Relaxed crystal structures

NaPd3SnSi (Imm2), relaxed in r2SCAN:
{"group": "Imm2", "cell": {"a": 7.399, "b": 10.127, "c": 5.906}, "sites": [["Na", "2a", 0, 0, 0], ["Na", "2b", 0, 0.5, 0.4101], ["Pd", "4c", 0.1896, 0, 0.4926], ["Pd", "8e", 0.2027, 0.2527, 0.2297], ["Sn", "4d", 0, 0.3529, 0.9082], ["Si", "4d", 0, 0.1902, 0.5299]]}

Li2PdSi (F-43m), relaxed in r2SCAN:
{"group": "F-43m", "cell": {"a": 5.908}, "sites": [["Si", "4a", 0, 0, 0], ["Li", "4b", 0.5, 0.5, 0.5], ["Pd", "4c", 0.25, 0.25, 0.25], ["Li", "4d", 0.75, 0.75, 0.75]]}

LiMgPdSi (F-43m), relaxed in r2SCAN:
{"group": "F-43m", "cell": {"a": 6.104}, "sites": [["Si", "4a", 0, 0, 0], ["Mg", "4b", 0.5, 0.5, 0.5], ["Pd", "4c", 0.25, 0.25, 0.25], ["Li", "4d", 0.75, 0.75, 0.75]]}

Li3MgPd2Si2 (P-4m2), relaxed in r2SCAN:
{"group": "P-4m2", "cell": {"a": 4.257, "c": 6.006}, "sites": [["Mg", "1a", 0, 0, 0], ["Li", "1c", 0.5, 0.5, 0.5], ["Si", "1b", 0.5, 0.5, 0], ["Si", "1d", 0, 0, 0.5], ["Pd", "2g", 0, 0.5, 0.2536], ["Li", "2g", 0, 0.5, 0.7314]]}

Li4Pd2SiAs (P-4m2), relaxed in r2SCAN:
{"group": "P-4m2", "cell": {"a": 4.17, "c": 6.154}, "sites": [["Li", "1a", 0, 0, 0], ["Li", "1c", 0.5, 0.5, 0.5], ["Si", "1b", 0.5, 0.5, 0], ["As", "1d", 0, 0, 0.5], ["Pd", "2g", 0, 0.5, 0.2278], ["Li", "2g", 0, 0.5, 0.7498]]}

Li3MgPd2Si2 (R3m), relaxed in r2SCAN:
{"group": "R3m", "cell": {"a": 4.255, "c": 20.84}, "sites": [["Si", "3a", 0, 0, 0], ["Pd", "3a", 0, 0, 0.1241], ["Mg", "3a", 0, 0, 0.25], ["Li", "3a", 0, 0, 0.3778], ["Si", "3a", 0, 0, 0.4982], ["Pd", "3a", 0, 0, 0.6251], ["Li", "3a", 0, 0, 0.7482], ["Li", "3a", 0, 0, 0.8686]]}

Li4Mg2Pd3Si3 (P3m1), relaxed in r2SCAN:
{"group": "P3m1", "cell": {"a": 4.276, "c": 10.492}, "sites": [["Si", "1a", 0, 0, 0], ["Pd", "1a", 0, 0, 0.253], ["Li", "1a", 0, 0, 0.4978], ["Li", "1a", 0, 0, 0.7377], ["Si", "1c", "2/3", "1/3", 0.3376], ["Pd", "1c", "2/3", "1/3", 0.5826], ["Mg", "1c", "2/3", "1/3", 0.832], ["Li", "1c", "2/3", "1/3", 0.0841], ["Si", "1b", "1/3", "2/3", 0.6654], ["Pd", "1b", "1/3", "2/3", 0.9192], ["Mg", "1b", "1/3", "2/3", 0.1717], ["Li", "1b", "1/3", "2/3", 0.426]]}

Li3MgPd2Si2 (R3m), relaxed in PBEsol:
{"group": "R3m", "cell": {"a": 4.232, "c": 20.748}, "sites": [["Si", "3a", 0, 0, 0], ["Pd", "3a", 0, 0, 0.1236], ["Mg", "3a", 0, 0, 0.2496], ["Li", "3a", 0, 0, 0.3773], ["Si", "3a", 0, 0, 0.4976], ["Pd", "3a", 0, 0, 0.6254], ["Li", "3a", 0, 0, 0.7481], ["Li", "3a", 0, 0, 0.8684]]}

Li3Pd2ZnSi2 (R3m), relaxed in r2SCAN:
{"group": "R3m", "cell": {"a": 4.203, "c": 20.563}, "sites": [["Si", "3a", 0, 0, 0], ["Pd", "3a", 0, 0, 0.1246], ["Zn", "3a", 0, 0, 0.2489], ["Li", "3a", 0, 0, 0.3737], ["Si", "3a", 0, 0, 0.4962], ["Pd", "3a", 0, 0, 0.6222], ["Li", "3a", 0, 0, 0.7477], ["Li", "3a", 0, 0, 0.8726]]}
